Relaxed structures from a DFT study of these cases:
- bis(ethylcyclopentadienyl)ruthenium adsorbed on a full inhibitor layer of butyltrihydroxysilane (bound by Si(nBu)(OH)3 → SiC4H11O3* + H*; 2.8 per nm²) on methylated amorphous SiO2 (a model of SiOCH), with 2.8 Si-CH3 and 1.4 OH per nm²
- the reaction [C4H10O3Si]H* + Ru(EtCp)2 → [C4H10O3Si]Ru(EtCp)* + EtCpH (Ru(EtCp)2 = bis(ethylcyclopentadienyl)ruthenium) at a full inhibitor layer of butyltrihydroxysilane (bound by Si(nBu)(OH)3 → SiC4H11O3* + H*; 2.8 per nm²) on methylated amorphous SiO2 (a model of SiOCH), with 2.8 Si-CH3 and 1.4 OH per nm²
- the reaction O-H* + Ru(EtCp)2 → O-Ru(EtCp)* + EtCpH (Ru(EtCp)2 = bis(ethylcyclopentadienyl)ruthenium) at a full inhibitor layer of butyltrihydroxysilane (bound by Si(nBu)(OH)3 → SiC4H11O3* + H*; 2.8 per nm²) on methylated amorphous SiO2 (a model of SiOCH), with 2.8 Si-CH3 and 1.4 OH per nm²
- bis(ethylcyclopentadienyl)ruthenium adsorbed on a full inhibitor layer of butyltrihydroxysilane (bound by Si(nBu)(OH)3 → SiC4H11O3* + H*; 2.8 per nm²), less one molecule per cell, on methylated amorphous SiO2 (a model of SiOCH), with 2.8 Si-CH3 and 1.4 OH per nm²
- the reaction [C4H10O3Si]H* + Ru(EtCp)2 → [C4H10O3Si]Ru(EtCp)* + EtCpH (Ru(EtCp)2 = bis(ethylcyclopentadienyl)ruthenium) at a full inhibitor layer of butyltrihydroxysilane (bound by Si(nBu)(OH)3 → SiC4H11O3* + H*; 2.8 per nm²), less one molecule per cell, on methylated amorphous SiO2 (a model of SiOCH), with 2.8 Si-CH3 and 1.4 OH per nm²
- the reaction O-H* + Ru(EtCp)2 → O-Ru(EtCp)* + EtCpH (Ru(EtCp)2 = bis(ethylcyclopentadienyl)ruthenium) at a full inhibitor layer of butyltrihydroxysilane (bound by Si(nBu)(OH)3 → SiC4H11O3* + H*; 2.8 per nm²), less one molecule per cell, on methylated amorphous SiO2 (a model of SiOCH), with 2.8 Si-CH3 and 1.4 OH per nm²

They can include metastable forms and reference structures, such as a clean host or a free molecule. Learned potentials proposed many of the starting structures, and made any amorphous part.

A slab (C34H86O68RuSi33), relaxed in r2SCAN+rVV10 with the first 34 atoms held:
222
Lattice="12.0481 0 0 -0.1842 12.0409 0 0 0 35" pbc="T T F"
H 6.495 8.504 6
H 1.397 2.37 6.221
H 5.891 4.253 6.189
H 11.44 11.547 6.236
O 0.269 11.591 6.618
O 0.771 2.226 6.933
O 8.161 3.645 7.092
H 10.633 4.226 7.212
Si 6.606 3.958 7.436
Si 6.571 8.685 7.449
Si 0.771 0.764 7.654
O 7.192 10.182 7.743
H 2.94 4.14 7.884
Si 9.444 3.98 8.027
O 5.941 2.668 8.147
O 7.549 7.546 8.092
O 5.076 8.57 8.086
O 2.237 0.405 8.21
O 6.488 5.182 8.481
O 9.145 0.083 8.704
O 11.695 0.874 8.784
O 9.067 5.368 8.81
O 3.884 10.753 8.875
O 9.703 2.679 8.951
Si 7.654 6.183 8.968
Si 7.948 10.878 9.001
Si 3.326 0.06 9.346
Si 10.2 1.178 9.301
Si 4.285 9.267 9.312
O 8.806 9.659 9.647
O 2.968 8.441 9.835
O 6.863 11.426 10.101
O 5.329 9.28 10.562
O 2.308 11.819 10.685
Si 2.942 4.271 9.351
O 4.459 1.167 9.647
Si 5.325 2.523 9.634
O 2.876 5.858 9.553
O 4.338 3.745 9.984
O 1.756 3.507 10.164
O 7.338 6.464 10.523
Si 2.887 7.04 10.625
O 6.539 2.625 10.689
O 10.233 1.024 10.909
Si 9.224 9.51 11.224
O 1.529 6.966 11.473
O 4.241 7.005 11.532
O 10.757 9.893 11.484
O 11.66 3.106 11.574
Si 1.215 3.245 11.681
O 9 3.197 11.739
Si 7.102 11.555 11.709
O 9.033 7.991 11.78
Si 10.337 2.275 11.938
Si 5.051 8.377 11.905
Si 7.527 2.543 11.958
Si 7.718 7.061 11.968
Si 1.977 0.224 12.15
O 8.242 10.475 12.079
O 7.801 0.973 12.192
O 1.887 1.865 12.262
H 10.899 6.815 12.425
O 0.325 11.668 12.409
O 6.478 7.949 12.529
O 1.515 4.565 12.6
O 5.805 11.342 12.639
H 4 3.717 12.717
O 11.399 6.043 12.716
Si 0.969 6.103 12.729
O 4.099 9.182 12.903
Si 11.49 10.395 12.855
O 8.106 5.918 13.048
H 7.62 5.076 13.08
O 6.913 3.306 13.246
O 2.79 11.536 13.188
O 0.268 9.116 13.407
O 10.407 1.705 13.453
C 4.245 3.964 13.751
H 4.486 5.031 13.783
Si 3.465 10.259 13.919
H 10.066 11.687 13.922
O 10.427 10.796 14.003
O 1.513 6.896 14.054
O 5.386 1.374 14.194
Si 5.731 11.881 14.213
Si 5.67 2.975 14.31
H 3.366 3.803 14.373
H 9.08 5.758 14.54
Si 1.151 8.406 14.567
H 8.23 0.392 14.735
O 11.565 3.715 14.753
O 2.437 9.379 14.814
Si 10.619 2.395 14.92
H 11.117 4.561 14.938
O 4.602 10.9 14.873
H 7.746 10.701 14.956
C 7.324 11.698 15.094
H 7.773 8.117 15.293
O 9.43 5.488 15.414
O 9.187 2.819 15.547
H 1.118 3.719 15.514
H 9.045 3.791 15.579
O 0.997 11.653 15.56
O 11.304 1.285 15.831
O 6.132 3.381 15.798
H 1.55 10.913 15.833
H 6.709 6.816 15.86
O 0.409 8.333 15.986
C 7.535 7.473 16.144
O 1.803 3.775 16.212
H 7.187 11.882 16.16
H 4.902 8.611 16.33
H 3.863 6.11 16.493
Si 0.311 0.396 16.69
Si 8.989 6.485 16.675
H 9.543 10.943 16.735
H 8.248 2.186 16.884
O 0.284 5.853 16.915
H 1.724 2.081 16.973
H 2.593 7.2 16.983
O 10.239 7.471 17.022
H 7.185 8.108 16.957
H 5.055 0.59 17.082
H 3.854 1.853 17.073
Si 11.85 7.388 17.175
Si 6.147 2.754 17.33
H 3.623 9.317 17.304
C 3.392 6.56 17.375
C 4.57 8.772 17.358
O 1.274 1.423 17.54
O 7.545 1.925 17.505
Si 1.309 4.712 17.473
C 4.77 1.528 17.575
H 7.302 10.039 17.624
H 9.582 0.333 17.733
C 9.783 11.349 17.723
H 5.296 9.425 17.841
H 11.689 10.341 17.777
O 8.695 5.538 17.939
C 11.303 11.355 17.901
C 4.388 7.457 18.095
H 5.337 6.924 18.212
C 2.792 5.462 18.259
H 0.579 2.82 18.395
O 6.02 3.957 18.405
H 7.186 11.604 18.401
O 0.44 3.78 18.516
H 3.546 4.698 18.48
C 7.542 10.581 18.54
H 2.666 11.968 18.703
C 0.347 7.973 18.837
H 1.405 8.244 18.848
H 9.398 9.512 18.776
C 9.043 10.548 18.784
H 11.572 11.665 18.918
H 6.816 4.051 19.006
H 4.195 11.16 18.994
C 4.493 1.259 19.062
H 4.023 7.655 19.111
H 2.491 5.885 19.225
H 11.821 8.837 19.172
H 11.157 4.578 19.317
C 3.566 11.994 19.323
H 7.016 7.939 19.44
H 6.978 10.133 19.357
H 3.92 2.099 19.475
H 7.806 1.075 19.617
H 5.436 1.243 19.627
H 9.851 2.707 19.595
Si 9.005 5.393 19.562
H 0.176 7.171 19.559
O 10.617 5.243 19.781
H 9.277 10.954 19.776
O 8.091 4.163 20.024
H 10.537 1.167 20.142
H 9.341 7.751 20.146
C 9.782 1.94 20.363
C 7.208 7.498 20.423
C 8.392 1.366 20.471
H 6.49 6.673 20.505
C 8.642 6.975 20.478
H 5.179 9.451 20.557
H 5.346 4.448 20.819
C 3.188 11.817 20.786
H 0.524 2.446 20.936
H 2.677 10.868 20.963
H 2.708 0.58 21.117
H 7.58 9.386 21.381
H 4.076 11.831 21.426
H 8.925 6.772 21.521
C 6.905 8.53 21.506
C 5.455 8.991 21.51
H 4.779 8.146 21.669
C 8.166 0.945 21.796
C 9.907 2.469 21.782
Ru 7.7 3.039 21.78
C 5.763 4.111 21.757
H 11.095 4.238 21.8
H 4.925 2.063 21.95
C 0.352 2.542 22.009
H 7.4 0.264 22.142
C 5.559 2.845 22.338
C 11.074 3.26 22.284
H 5.263 9.721 22.298
H 0.359 1.54 22.445
H 1.19 3.103 22.427
H 7.066 5.831 22.399
H 7.155 8.101 22.485
C 9.113 1.645 22.616
C 6.698 4.837 22.588
H 10.957 3.424 23.361
C 6.389 2.769 23.504
H 9.489 5.363 23.631
H 9.194 1.577 23.693
C 7.069 4.022 23.681
H 6.471 1.919 24.167
H 8.317 6.479 24.334
C 8.886 5.566 24.517
C 7.963 4.393 24.82
H 8.55 3.517 25.113
H 9.557 5.757 25.355
H 7.333 4.632 25.686

A slab (C27H76O68RuSi33), relaxed in r2SCAN+rVV10 with the first 34 atoms held:
205
Lattice="12.0481 0 0 -0.1842 12.0409 0 0 0 35" pbc="T T F"
H 6.495 8.504 6
H 1.397 2.37 6.221
H 5.891 4.253 6.189
H 11.44 11.547 6.236
O 0.269 11.591 6.618
O 0.771 2.226 6.933
O 8.161 3.645 7.092
H 10.633 4.226 7.212
Si 6.606 3.958 7.436
Si 6.571 8.685 7.449
Si 0.771 0.764 7.654
O 7.192 10.182 7.743
H 2.94 4.14 7.884
Si 9.444 3.98 8.027
O 5.941 2.668 8.147
O 7.549 7.546 8.092
O 5.076 8.57 8.086
O 2.237 0.405 8.21
O 6.488 5.182 8.481
O 9.145 0.083 8.704
O 11.695 0.874 8.784
O 9.067 5.368 8.81
O 3.884 10.753 8.875
O 9.703 2.679 8.951
Si 7.654 6.183 8.968
Si 7.948 10.878 9.001
Si 3.326 0.06 9.346
Si 10.2 1.178 9.301
Si 4.285 9.267 9.312
O 8.806 9.659 9.647
O 2.968 8.441 9.835
O 6.863 11.426 10.101
O 5.329 9.28 10.562
O 2.308 11.819 10.685
Si 2.945 4.272 9.351
O 4.458 1.166 9.646
Si 5.322 2.522 9.629
O 2.889 5.859 9.556
O 4.338 3.743 9.987
O 1.758 3.507 10.159
O 7.332 6.469 10.519
Si 2.879 7.043 10.627
O 6.545 2.617 10.67
O 10.241 1.032 10.91
Si 9.231 9.511 11.224
O 1.506 6.957 11.454
O 10.767 9.88 11.488
O 11.666 3.12 11.577
O 4.22 7.019 11.554
Si 1.222 3.246 11.678
O 9.004 3.212 11.701
Si 7.116 11.563 11.709
O 9.027 7.995 11.782
Si 10.338 2.293 11.931
Si 7.54 2.551 11.93
Si 5.043 8.388 11.913
Si 7.711 7.066 11.964
O 8.261 10.488 12.077
Si 1.975 0.224 12.151
O 7.811 0.985 12.188
O 1.89 1.865 12.258
O 0.321 11.673 12.418
H 10.903 6.788 12.51
O 6.47 7.951 12.526
O 1.539 4.564 12.594
H 4.013 3.813 12.734
Si 0.991 6.1 12.734
O 5.83 11.346 12.654
O 11.421 6.022 12.78
O 4.108 9.214 12.91
Si 11.511 10.378 12.855
H 7.613 5.064 13.042
O 8.096 5.911 13.031
O 6.92 3.332 13.204
O 2.778 11.544 13.204
O 0.323 9.113 13.384
O 10.374 1.756 13.454
C 4.256 3.994 13.781
H 4.476 5.061 13.883
Si 3.466 10.276 13.941
O 1.571 6.897 14.038
O 10.457 10.745 14.024
H 10.125 11.65 14.015
O 5.407 1.397 14.169
Si 5.744 11.898 14.219
Si 5.696 2.995 14.277
H 3.379 3.778 14.391
H 8.989 5.722 14.544
Si 1.185 8.4 14.564
O 11.692 3.646 14.803
O 2.466 9.369 14.838
H 8.172 0.529 14.929
Si 10.661 2.383 14.936
H 11.302 4.528 14.9
H 8.291 8.366 14.911
H 7.836 10.802 14.894
O 4.608 10.93 14.88
C 7.321 11.732 15.143
O 9.298 5.509 15.448
H 6.866 7.428 15.386
O 9.282 2.86 15.634
H 9.133 3.837 15.632
O 6.221 3.402 15.748
H 1.202 3.652 15.684
O 11.316 1.187 15.752
C 7.781 7.894 15.756
O 1.06 11.6 15.78
O 0.41 8.307 15.958
H 1.539 10.829 16.099
H 7.123 11.74 16.217
H 5.072 8.521 16.325
O 1.851 3.717 16.412
H 7.503 8.684 16.455
H 3.83 6.192 16.553
Si 8.907 6.684 16.561
Si 0.206 0.332 16.774
H 5.077 0.746 16.942
H 3.886 2.015 16.91
O 0.343 5.851 16.919
H 8.299 2.282 17.019
O 10.259 7.457 17
H 2.632 7.332 17.109
H 1.566 2.028 17.208
Si 11.865 7.374 17.173
H 9.325 0.13 17.344
Si 6.16 2.82 17.286
H 3.91 9.397 17.302
H 10.871 10.347 17.286
C 4.79 8.753 17.354
C 4.747 1.646 17.479
C 3.416 6.651 17.46
O 7.551 2.057 17.599
Si 1.341 4.748 17.597
O 1.025 1.397 17.723
H 5.601 9.337 17.798
C 11.041 11.279 17.838
O 8.26 5.956 17.861
H 6.741 4.796 18.071
C 4.488 7.49 18.143
H 2.793 11.79 18.132
C 9.691 11.881 18.243
O 6.008 4.167 18.253
H 5.393 6.89 18.285
C 2.805 5.571 18.358
H 8.718 9.982 18.483
H 6.897 11.715 18.487
H 0.492 2.922 18.582
H 3.566 4.826 18.618
O 0.474 3.889 18.698
H 11.623 11.014 18.729
H 10.018 0.764 18.816
C 0.351 8.058 18.798
H 1.351 8.495 18.758
H 4.302 11.151 18.759
C 4.32 1.24 18.895
C 3.516 11.888 18.949
H 11.702 8.831 19.122
C 8.831 10.915 19.052
H 10.939 4.73 19.183
H 4.148 7.76 19.151
H 3.604 1.974 19.277
O 10.463 5.558 19.345
H 2.488 6.016 19.309
Si 8.847 5.733 19.44
C 7.462 11.489 19.392
H 5.176 1.272 19.577
H 0.331 7.274 19.555
H 6.924 8.362 19.58
H 7.743 0.389 19.94
O 8.046 4.493 20.016
H 9.362 10.642 19.972
H 6.875 10.798 19.996
H 9.281 8.077 20.063
H 2.427 10.586 20.314
C 2.833 11.601 20.277
H 2.193 0.258 20.445
C 8.604 7.294 20.421
Ru 6.139 4.166 20.513
H 6.464 6.974 20.537
C 7.169 7.817 20.5
H 3.258 3.61 20.731
H 5.16 9.694 20.858
H 3.532 11.702 21.111
C 4.15 3.842 21.293
H 4.175 6.079 21.282
H 8.958 7.039 21.429
C 4.635 5.151 21.591
H 5.028 1.836 21.745
C 6.906 8.716 21.703
H 7.583 9.577 21.671
C 5.081 2.911 21.836
C 5.459 9.185 21.778
H 4.781 8.338 21.914
C 5.835 5.023 22.383
C 6.131 3.631 22.527
H 7.165 8.171 22.618
H 5.295 9.875 22.608
H 7.583 2.11 22.753
H 6.442 5.837 22.755
H 8.13 3.708 23.22
C 7.276 3.027 23.266
C 6.919 2.716 24.721
H 6.072 2.03 24.776
H 7.762 2.257 25.24
H 6.644 3.627 25.257

A slab (C30H74O65RuSi32), relaxed in r2SCAN+rVV10 with the first 34 atoms held:
202
Lattice="12.0481 0 0 -0.1842 12.0409 0 0 0 30" pbc="T T F"
H 6.495 8.504 6
H 1.397 2.37 6.221
H 5.891 4.253 6.189
H 11.44 11.547 6.236
O 0.269 11.591 6.618
O 0.771 2.226 6.933
O 8.161 3.645 7.092
H 10.633 4.226 7.212
Si 6.606 3.958 7.436
Si 6.571 8.685 7.449
Si 0.771 0.764 7.654
O 7.192 10.182 7.744
H 2.94 4.14 7.884
Si 9.444 3.98 8.027
O 5.941 2.668 8.148
O 7.549 7.546 8.092
O 5.076 8.57 8.086
O 2.237 0.405 8.21
O 6.488 5.182 8.481
O 9.145 0.083 8.704
O 11.695 0.874 8.784
O 9.067 5.368 8.81
O 3.884 10.753 8.875
O 9.703 2.679 8.951
Si 7.654 6.183 8.968
Si 7.948 10.878 9.001
Si 3.326 0.06 9.346
Si 10.2 1.178 9.301
Si 4.285 9.267 9.312
O 8.806 9.659 9.647
O 2.968 8.441 9.835
O 6.863 11.426 10.101
O 5.329 9.28 10.562
O 2.308 11.819 10.685
Si 2.93 4.272 9.359
O 2.926 5.864 9.541
Si 5.318 2.523 9.625
O 4.471 1.154 9.653
O 4.314 3.72 9.993
O 1.725 3.549 10.192
O 7.32 6.5 10.509
O 6.576 2.663 10.622
Si 2.913 7.036 10.625
O 10.246 1.027 10.91
Si 9.251 9.513 11.21
O 10.794 9.882 11.433
O 1.566 6.919 11.475
O 4.256 7.028 11.55
O 11.694 3.046 11.719
Si 1.248 3.238 11.728
Si 7.133 11.557 11.71
O 9.025 3.196 11.751
O 9.034 8.005 11.786
Si 7.534 2.562 11.896
Si 5.046 8.408 11.922
Si 10.336 2.236 11.995
Si 7.703 7.092 11.952
O 8.318 10.52 12.065
Si 1.999 0.233 12.153
O 7.792 0.994 12.152
O 1.963 1.865 12.261
H 10.954 6.764 12.444
O 0.329 11.701 12.393
O 6.485 7.997 12.533
O 11.454 5.966 12.646
O 1.585 4.532 12.668
Si 1.016 6.069 12.745
O 5.91 11.297 12.73
Si 11.558 10.368 12.783
O 4.101 9.231 12.913
H 7.536 5.095 13.031
O 8.064 5.91 12.995
O 6.831 3.285 13.17
O 2.761 11.551 13.243
O 0.39 9.116 13.285
O 10.284 1.618 13.493
Si 3.452 10.272 13.968
O 10.543 10.706 14.006
H 10.165 11.597 13.985
O 1.538 6.89 14.056
H 9.27 5.876 14.212
Si 5.948 11.645 14.359
Si 1.161 8.408 14.535
O 6.026 1.211 14.588
H 7.974 10.258 14.63
Si 6.799 2.637 14.702
O 2.436 9.367 14.843
O 4.601 10.908 14.91
Si 9.952 2.189 15.005
O 8.358 2.445 15.124
O 9.766 5.831 15.052
H 7.802 8.172 15.116
H 10.455 4.414 15.181
C 7.427 10.985 15.227
O 10.854 3.5 15.26
H 4.871 3.883 15.515
H 8.121 11.778 15.508
H 6.713 6.875 15.602
H 0.623 3.703 15.661
C 5.917 3.785 15.816
H 6.385 4.77 15.808
O 0.237 8.347 15.837
H 11.525 10.737 15.778
C 7.564 7.477 15.923
O 10.357 1.01 16.013
H 7.104 10.493 16.147
O 1.44 3.77 16.192
H 3.711 6.431 16.274
H 5.02 8.758 16.347
Si 9.042 6.486 16.38
O -0.043 11.222 16.464
H 5.938 3.416 16.842
H 7.25 8.071 16.783
H 0.99 1.992 16.904
O 0.258 5.996 17.016
H 4.968 0.038 17.077
Si 11.39 0.425 17.149
H 2.544 7.412 17.119
O 10.133 7.475 17.07
Si 11.755 7.514 17.144
C 3.373 6.713 17.279
O 8.668 5.255 17.352
C 4.716 8.845 17.392
H 3.805 9.449 17.411
Si 1.253 4.795 17.467
O 0.453 1.546 17.58
H 3.684 2.33 17.654
C 5.143 0.657 17.943
H 5.488 9.407 17.924
H 3.64 4.696 18.043
C 2.875 5.481 18.039
H 5.4 6.88 18.002
C 4.478 7.474 18.005
H 9.841 9.995 17.956
H 8.485 11.093 18.027
C 4.452 1.868 18.258
H 7.913 2.575 18.548
H 0.369 3.048 18.519
H 1.609 11.106 18.532
C 9.388 10.786 18.566
O 8.756 3.001 18.73
O 0.519 3.996 18.704
C 0.216 8.313 18.715
C 10.339 11.98 18.699
H 1.299 8.322 18.848
H -0.125 9.348 18.756
Si 8.787 4.64 18.869
C 6.065 0.395 19.005
H 10.004 0.807 19.119
H 2.725 5.745 19.095
H 4.199 7.579 19.061
H 6.548 11.588 19.075
H 7.252 9.092 19.246
H 11.025 4.667 19.285
H 8.749 8.152 19.264
H 11.135 11.727 19.412
C 4.95 2.351 19.512
H 7.175 6.338 19.483
C 2.024 11.298 19.511
H 6.468 4.749 19.599
O 10.179 5.065 19.572
H 11.82 7.77 19.554
Ru 4.026 0.405 19.79
C 8.182 8.919 19.797
H 3.405 9.565 19.818
C 7.37 5.324 19.85
C 9.004 10.193 19.919
C 5.953 1.436 19.987
H 4.613 3.241 20.022
H 1.254 1.194 20.106
C 2.984 10.486 20.191
C 1.926 0.385 20.343
H 9.921 9.979 20.479
H 8.464 10.947 20.504
H 7.91 8.518 20.776
H 7.675 2.156 20.997
C 6.783 1.56 21.228
H 5.091 8.949 21.339
H 6.015 10.446 21.326
C 7.553 5.375 21.368
C 3.303 11.102 21.444
C 2.712 0.261 21.528
H 7.15 0.566 21.499
H 8.445 5.965 21.604
H 6.168 6.977 21.673
H 7.749 4.372 21.764
H 5.449 5.392 21.819
C 5.405 9.795 21.955
C 6.344 5.974 22.074
H 5.697 3.184 22.181
H 2.722 0.956 22.355
C 6.047 2.176 22.41
C 4.204 10.553 22.504
H 5.174 1.576 22.67
H 6.029 9.403 22.76
H 3.619 9.885 23.149
H 4.542 11.372 23.145
H 6.699 2.243 23.282
C 6.504 6.042 23.586
H 7.373 6.647 23.858
H 6.653 5.045 24.008
H 5.627 6.48 24.066

A slab (C30H74O65RuSi32), relaxed in r2SCAN+rVV10 with the first 34 atoms held:
202
Lattice="12.0481 0 0 -0.1842 12.0409 0 0 0 30" pbc="T T F"
H 6.495 8.504 6
H 1.397 2.37 6.221
H 5.891 4.253 6.189
H 11.44 11.547 6.236
O 0.269 11.591 6.618
O 0.771 2.226 6.933
O 8.161 3.645 7.092
H 10.633 4.226 7.212
Si 6.606 3.958 7.436
Si 6.571 8.685 7.449
Si 0.771 0.764 7.654
O 7.192 10.182 7.744
H 2.94 4.14 7.884
Si 9.444 3.98 8.027
O 5.941 2.668 8.148
O 7.549 7.546 8.092
O 5.076 8.57 8.086
O 2.237 0.405 8.21
O 6.488 5.182 8.481
O 9.145 0.083 8.704
O 11.695 0.874 8.784
O 9.067 5.368 8.81
O 3.884 10.753 8.875
O 9.703 2.679 8.951
Si 7.654 6.183 8.968
Si 7.948 10.878 9.001
Si 3.326 0.06 9.346
Si 10.2 1.178 9.301
Si 4.285 9.267 9.312
O 8.806 9.659 9.647
O 2.968 8.441 9.835
O 6.863 11.426 10.101
O 5.329 9.28 10.562
O 2.308 11.819 10.685
Si 2.94 4.282 9.353
O 2.95 5.874 9.521
O 4.467 1.157 9.65
Si 5.316 2.523 9.626
O 4.318 3.725 9.99
O 1.735 3.575 10.197
O 7.34 6.473 10.522
Si 2.921 7.035 10.617
O 6.549 2.662 10.651
O 10.255 1.024 10.905
Si 9.236 9.519 11.219
O 1.564 6.897 11.451
O 10.771 9.899 11.474
O 4.253 7.026 11.553
O 11.688 3.072 11.669
Si 1.242 3.243 11.718
O 9.026 3.211 11.675
Si 7.12 11.562 11.708
O 9.049 8 11.769
Si 7.553 2.56 11.888
Si 5.062 8.398 11.921
Si 10.334 2.262 11.954
Si 7.732 7.074 11.965
O 7.813 0.993 12.145
O 8.264 10.487 12.073
Si 1.979 0.228 12.15
O 1.944 1.865 12.252
H 10.961 6.776 12.28
O 0.31 11.711 12.434
O 6.495 7.967 12.532
O 11.432 6.006 12.617
O 1.552 4.528 12.69
Si 0.997 6.073 12.725
O 5.86 11.353 12.695
Si 11.533 10.378 12.829
O 4.132 9.228 12.922
O 8.144 5.935 13.038
H 7.652 5.099 13.082
O 6.941 3.291 13.206
O 2.748 11.538 13.226
O 0.414 9.124 13.28
O 10.275 1.69 13.454
O 1.525 6.886 14.039
Si 3.456 10.275 13.955
O 10.488 10.633 14.023
H 9.587 5.821 14.28
Si 5.904 11.695 14.324
Si 1.182 8.409 14.518
H 10.49 11.451 14.544
O 5.971 1.259 14.56
H 8.312 11.338 14.642
Si 6.838 2.62 14.718
O 2.461 9.355 14.839
O 4.576 10.95 14.897
Si 9.966 2.031 15.011
O 10.026 5.673 15.134
H 7.367 9.95 15.149
C 7.394 11.038 15.142
O 8.364 2.282 15.215
H 8.651 8.285 15.25
H 10.576 4.193 15.318
O 10.863 3.262 15.513
H 7.263 7.211 15.478
H 4.981 3.935 15.556
O 10.4 0.71 15.842
H 1.299 3.767 15.816
C 6.031 3.819 15.835
H 6.518 4.795 15.788
O 0.309 8.353 15.88
C 8.149 7.625 15.964
H 5.393 8.816 16.09
H 4.197 6.506 16.164
H 7.426 11.392 16.175
H 0.05 10.387 16.356
Si 9.364 6.356 16.48
O 0.271 11.312 16.52
O 1.798 3.581 16.621
H 7.828 8.235 16.808
H 6.066 3.477 16.872
O 0.928 6.002 16.926
Si 11.401 0.318 17.11
H 3.071 7.439 17.108
H 4.722 11.907 17.053
H 0.799 2.167 17.158
C 3.935 6.772 17.196
Si 0.106 7.369 17.193
C 5.21 8.927 17.16
O 10.57 7.055 17.314
H 4.294 9.511 17.275
H 8.176 2.485 17.362
O 8.739 5.179 17.401
O 0.105 1.663 17.627
H 3.772 2.246 17.565
H 6.027 9.522 17.575
Si 1.851 4.871 17.673
H 6.002 7 17.773
C 5.068 7.572 17.827
H 8.585 10.608 17.835
C 5.129 0.499 17.897
H 4.312 4.741 17.875
H 10.057 9.672 17.909
C 3.556 5.522 17.995
H 11.116 3.039 18.128
C 4.518 1.76 18.177
O 8.383 2.705 18.275
C 9.481 10.44 18.442
O 10.776 3.839 18.579
Si 9.161 4.11 18.574
H 1.737 10.836 18.583
C 10.275 11.743 18.569
C 0.649 8.191 18.741
H 1.708 8.452 18.716
H 9.798 0.508 18.911
H 4.856 7.703 18.895
C 6.041 0.212 18.959
H 0.089 9.103 18.952
O 1.277 4.451 19.128
H 3.559 5.77 19.064
H 6.479 11.373 19.05
H 0.324 4.238 19.155
H 8.8 7.828 19.227
H 7.313 8.783 19.203
C 5.057 2.245 19.412
H 11.034 11.629 19.355
C 2.053 11.207 19.545
H 1.23 1.165 19.647
H 7.011 5.999 19.642
H 0.497 7.503 19.578
C 8.251 8.622 19.741
Ru 4.013 0.383 19.765
C 9.078 9.897 19.809
C 6.006 1.287 19.902
H 4.772 3.167 19.896
H 6.591 4.352 20.05
C 1.873 0.429 20.105
C 8.697 4.781 20.228
C 7.228 5.191 20.35
H 3.394 9.59 20.34
H 8.524 10.675 20.346
H 9.349 5.639 20.44
H 9.986 9.716 20.395
C 2.942 10.563 20.463
H 7.996 8.259 20.738
H 7.736 2.059 20.822
H 8.945 4.029 20.986
C 6.892 1.416 21.098
H 5.16 6.887 21.168
H 7.319 0.434 21.321
C 2.534 0.58 21.364
H 4.707 5.227 21.541
C 3.121 11.435 21.584
H 2.278 2.655 21.722
C 6.831 5.638 21.752
C 5.367 6.048 21.838
H 5.715 2.921 22.135
H 7.471 6.471 22.062
C 2.336 1.728 22.301
C 6.204 1.966 22.339
H 0.186 1.504 22.485
H 7.034 4.825 22.457
H 3.724 11.229 22.456
H 5.436 1.272 22.684
H 5.086 6.348 22.848
H 3.202 1.821 22.962
C 1.062 1.564 23.133
H 6.92 2.124 23.148
H 1.099 0.65 23.729
H 0.925 2.408 23.812
